Relaxed structures from a DFT study of TiCl4 adsorbed on bare Re(0001)

They can include metastable forms and reference structures, such as a clean host or a free molecule. Learned potentials proposed many of the starting structures, and made any amorphous part.

A slab (Cl4Re64Ti), relaxed in r2SCAN+rVV10 with the first 32 atoms held:
69
Lattice="11.0061 0 0 -5.503 9.5315 0 0 0 28" pbc="T T F"
Re 0 1.589 5
Re 2.752 1.589 5
Re 5.503 1.589 5
Re 8.255 1.589 5
Re -1.376 3.971 5
Re 1.376 3.971 5
Re 4.127 3.971 5
Re 6.879 3.971 5
Re -2.752 6.354 5
Re 0 6.354 5
Re 2.752 6.354 5
Re 5.503 6.354 5
Re -4.127 8.737 5
Re -1.376 8.737 5
Re 1.376 8.737 5
Re 4.127 8.737 5
Re 1.376 0.794 7.226
Re 4.127 0.794 7.226
Re 6.879 0.794 7.226
Re 9.63 0.794 7.226
Re 0 3.177 7.226
Re 2.752 3.177 7.226
Re 5.503 3.177 7.226
Re 8.255 3.177 7.226
Re -1.376 5.56 7.226
Re 1.376 5.56 7.226
Re 4.127 5.56 7.226
Re 6.879 5.56 7.226
Re -2.752 7.943 7.226
Re 0 7.943 7.226
Re 2.752 7.943 7.226
Re 5.503 7.943 7.226
Re 0 1.58 9.524
Re 2.74 1.587 9.538
Re 5.499 1.615 9.529
Re 8.255 1.589 9.512
Re -1.383 3.972 9.503
Re 1.371 3.973 9.501
Re 4.144 3.964 9.531
Re 6.87 3.971 9.533
Re -2.758 6.353 9.506
Re -0.001 6.359 9.522
Re 2.748 6.36 9.518
Re 5.5 6.362 9.513
Re -4.139 8.748 9.523
Re -1.385 8.737 9.503
Re 1.37 8.74 9.521
Re 4.12 8.737 9.523
Re 4.174 0.756 11.633
Re 6.911 0.793 11.576
Re 9.629 0.795 11.599
Re -0.021 3.181 11.565
Re 2.732 3.241 11.639
Re 8.257 3.182 11.595
Re -1.392 5.551 11.605
Re 1.368 5.575 11.596
Re 4.142 5.592 11.579
Re 6.884 5.567 11.598
Re -2.765 7.927 11.571
Re -0.003 7.936 11.602
Re 2.755 7.947 11.602
Re 5.498 7.943 11.602
Re 1.364 0.787 11.7
Re 5.52 3.19 11.712
Ti 3.519 2.03 13.76
Cl 2.297 4.139 13.979
Cl -0.772 9.435 13.967
Cl 1.501 0.866 14.249
Cl 5.535 3.185 14.255

A slab (Cl4Re64Ti), relaxed in r2SCAN+rVV10 with the first 32 atoms held:
69
Lattice="11.0061 0 0 -5.503 9.5315 0 0 0 28" pbc="T T F"
Re 0 1.589 5
Re 2.752 1.589 5
Re 5.503 1.589 5
Re 8.255 1.589 5
Re -1.376 3.971 5
Re 1.376 3.971 5
Re 4.127 3.971 5
Re 6.879 3.971 5
Re -2.752 6.354 5
Re 0 6.354 5
Re 2.752 6.354 5
Re 5.503 6.354 5
Re -4.127 8.737 5
Re -1.376 8.737 5
Re 1.376 8.737 5
Re 4.127 8.737 5
Re 1.376 0.794 7.226
Re 4.127 0.794 7.226
Re 6.879 0.794 7.226
Re 9.63 0.794 7.226
Re 0 3.177 7.226
Re 2.752 3.177 7.226
Re 5.503 3.177 7.226
Re 8.255 3.177 7.226
Re -1.376 5.56 7.226
Re 1.376 5.56 7.226
Re 4.127 5.56 7.226
Re 6.879 5.56 7.226
Re -2.752 7.943 7.226
Re 0 7.943 7.226
Re 2.752 7.943 7.226
Re 5.503 7.943 7.226
Re 0 1.581 9.524
Re 2.74 1.587 9.538
Re 5.498 1.615 9.529
Re 8.255 1.59 9.512
Re -1.383 3.972 9.503
Re 1.37 3.974 9.502
Re 4.144 3.964 9.531
Re 6.87 3.971 9.533
Re -2.758 6.353 9.506
Re -0.001 6.359 9.522
Re 2.748 6.36 9.519
Re 5.5 6.362 9.512
Re -4.14 8.748 9.523
Re -1.385 8.737 9.503
Re 1.37 8.74 9.52
Re 4.12 8.738 9.523
Re 4.173 0.755 11.634
Re 6.911 0.793 11.576
Re 9.628 0.795 11.6
Re -0.022 3.181 11.565
Re 2.732 3.241 11.638
Re 8.256 3.182 11.595
Re -1.392 5.551 11.605
Re 1.368 5.574 11.597
Re 4.142 5.592 11.579
Re 6.883 5.567 11.598
Re -2.766 7.927 11.571
Re -0.003 7.936 11.602
Re 2.755 7.947 11.602
Re 5.498 7.943 11.601
Re 1.363 0.788 11.7
Re 5.52 3.189 11.712
Ti 3.517 2.032 13.76
Cl 2.299 4.147 13.975
Cl -0.781 9.436 13.969
Cl 1.496 0.875 14.251
Cl 5.533 3.184 14.256

A slab (Cl4Re64Ti), relaxed in r2SCAN+rVV10 with the first 32 atoms held:
69
Lattice="11.0061 0 0 -5.503 9.5315 0 0 0 28" pbc="T T F"
Re 0 1.589 5
Re 2.752 1.589 5
Re 5.503 1.589 5
Re 8.255 1.589 5
Re -1.376 3.971 5
Re 1.376 3.971 5
Re 4.127 3.971 5
Re 6.879 3.971 5
Re -2.752 6.354 5
Re 0 6.354 5
Re 2.752 6.354 5
Re 5.503 6.354 5
Re -4.127 8.737 5
Re -1.376 8.737 5
Re 1.376 8.737 5
Re 4.127 8.737 5
Re 1.376 0.794 7.226
Re 4.127 0.794 7.226
Re 6.879 0.794 7.226
Re 9.63 0.794 7.226
Re 0 3.177 7.226
Re 2.752 3.177 7.226
Re 5.503 3.177 7.226
Re 8.255 3.177 7.226
Re -1.376 5.56 7.226
Re 1.376 5.56 7.226
Re 4.127 5.56 7.226
Re 6.879 5.56 7.226
Re -2.752 7.943 7.226
Re 0 7.943 7.226
Re 2.752 7.943 7.226
Re 5.503 7.943 7.226
Re -0.008 1.589 9.544
Re 2.755 1.615 9.518
Re 5.505 1.589 9.512
Re 8.254 1.589 9.523
Re -1.392 3.981 9.525
Re 1.395 3.969 9.521
Re 4.117 3.97 9.536
Re 6.871 3.97 9.512
Re -2.755 6.355 9.517
Re 0.002 6.358 9.511
Re 2.752 6.361 9.513
Re 5.496 6.352 9.514
Re -4.133 8.721 9.519
Re -1.38 8.742 9.513
Re 1.374 8.739 9.511
Re 4.124 8.742 9.524
Re 1.408 0.772 11.61
Re 4.157 0.794 11.581
Re 6.872 0.793 11.592
Re -0.002 3.208 11.622
Re 5.501 3.182 11.596
Re 8.231 3.182 11.616
Re 6.85 5.55 11.596
Re -1.373 5.618 11.625
Re 1.391 5.585 11.584
Re 4.128 5.557 11.6
Re -2.708 7.919 11.623
Re 0.008 7.949 11.591
Re 2.747 7.939 11.595
Re 5.496 7.93 11.615
Re 9.602 0.781 11.672
Re 2.736 3.173 11.71
Cl -1.307 4.07 13.626
Ti 0.665 1.943 13.687
Cl -3.996 8.808 13.661
Cl 9.682 0.84 14.265
Cl 2.581 3.066 14.377

A slab (Cl4Re64Ti), relaxed in rev-vdW-DF2 with the first 32 atoms held:
69
Lattice="11.06 0 0 -5.53 9.5782 0 0 0 28.1372" pbc="T T F"
Re 0 1.597 5.024
Re 2.765 1.597 5.024
Re 5.53 1.597 5.024
Re 8.295 1.597 5.024
Re -1.383 3.99 5.024
Re 1.383 3.99 5.024
Re 4.147 3.99 5.024
Re 6.913 3.99 5.024
Re -2.766 6.385 5.024
Re 0 6.385 5.024
Re 2.766 6.385 5.024
Re 5.53 6.385 5.024
Re -4.147 8.78 5.024
Re -1.383 8.78 5.024
Re 1.383 8.78 5.024
Re 4.147 8.78 5.024
Re 1.383 0.798 7.261
Re 4.147 0.798 7.261
Re 6.913 0.798 7.261
Re 9.677 0.798 7.261
Re 0 3.193 7.261
Re 2.765 3.193 7.261
Re 5.53 3.193 7.261
Re 8.295 3.193 7.261
Re -1.383 5.587 7.261
Re 1.383 5.587 7.261
Re 4.147 5.587 7.261
Re 6.913 5.587 7.261
Re -2.766 7.982 7.261
Re 0 7.982 7.261
Re 2.765 7.982 7.261
Re 5.53 7.982 7.261
Re 5.532 1.597 9.544
Re 8.298 1.597 9.549
Re -1.382 3.988 9.549
Re -2.766 6.383 9.544
Re 0.004 1.594 9.573
Re 2.742 1.588 9.57
Re 1.381 3.999 9.552
Re 4.147 3.995 9.562
Re 6.906 3.994 9.567
Re 0.004 6.398 9.565
Re 2.765 6.385 9.569
Re 5.526 6.384 9.562
Re -4.151 8.805 9.571
Re -1.381 8.779 9.581
Re 1.373 8.77 9.565
Re 4.14 8.777 9.553
Re 6.932 0.799 11.619
Re 9.671 0.802 11.647
Re -0.007 3.196 11.647
Re 2.751 3.225 11.629
Re -1.373 5.57 11.619
Re 5.495 7.978 11.629
Re 4.158 0.858 11.686
Re 5.543 3.199 11.658
Re 8.309 3.184 11.67
Re 1.386 5.586 11.655
Re 4.146 5.588 11.664
Re 6.913 5.574 11.658
Re -2.811 7.943 11.686
Re 2.767 7.979 11.655
Re 1.361 0.81 11.768
Re 0.01 7.975 11.754
Ti -2.157 9.227 13.825
Cl 4.591 1.767 14.034
Cl -3.39 7.116 14.033
Cl 1.355 0.816 14.31
Cl -0.136 8.055 14.306

A slab (Cl4Re64Ti), relaxed in vdW-DF2 with the first 32 atoms held:
69
Lattice="11.3362 0 0 -5.6681 9.8175 0 0 0 28.84" pbc="T T F"
Re 0 1.637 5.15
Re 2.835 1.637 5.15
Re 5.668 1.637 5.15
Re 8.503 1.637 5.15
Re -1.417 4.09 5.15
Re 1.417 4.09 5.15
Re 4.251 4.09 5.15
Re 7.085 4.09 5.15
Re -2.835 6.545 5.15
Re 0 6.545 5.15
Re 2.835 6.545 5.15
Re 5.668 6.545 5.15
Re -4.251 8.999 5.15
Re -1.417 8.999 5.15
Re 1.417 8.999 5.15
Re 4.251 8.999 5.15
Re 1.417 0.818 7.443
Re 4.251 0.818 7.443
Re 7.085 0.818 7.443
Re 9.919 0.818 7.443
Re 0 3.272 7.443
Re 2.835 3.272 7.443
Re 5.668 3.272 7.443
Re 8.503 3.272 7.443
Re -1.417 5.727 7.443
Re 1.417 5.727 7.443
Re 4.251 5.727 7.443
Re 7.085 5.727 7.443
Re -2.835 8.181 7.443
Re 0 8.181 7.443
Re 2.835 8.181 7.443
Re 5.668 8.181 7.443
Re 0.007 1.632 9.815
Re 2.813 1.623 9.826
Re 5.667 1.632 9.785
Re 8.505 1.636 9.789
Re -1.416 4.088 9.789
Re 1.415 4.097 9.792
Re 4.248 4.096 9.799
Re 7.079 4.094 9.803
Re -2.831 6.548 9.785
Re 2.833 6.545 9.812
Re 5.663 6.545 9.799
Re 0.004 6.561 9.809
Re -4.25 9.024 9.826
Re 1.405 8.987 9.809
Re 4.244 8.998 9.792
Re -1.419 9.001 9.851
Re 7.106 0.821 11.907
Re 9.913 0.82 11.937
Re -0.005 3.277 11.937
Re 2.82 3.31 11.917
Re 5.684 3.283 11.93
Re -1.409 5.707 11.907
Re 1.419 5.724 11.945
Re 7.084 5.708 11.93
Re 2.838 8.181 11.945
Re 5.628 8.174 11.917
Re 4.268 0.89 12.006
Re 8.518 3.264 11.959
Re 4.251 5.727 11.955
Re -2.889 8.131 12.006
Re 0.022 8.169 12.045
Re 1.388 0.835 12.062
Ti -2.186 9.443 14.233
Cl 4.706 1.73 14.542
Cl -3.398 7.331 14.543
Cl 1.418 0.818 14.722
Cl -0.116 8.248 14.717
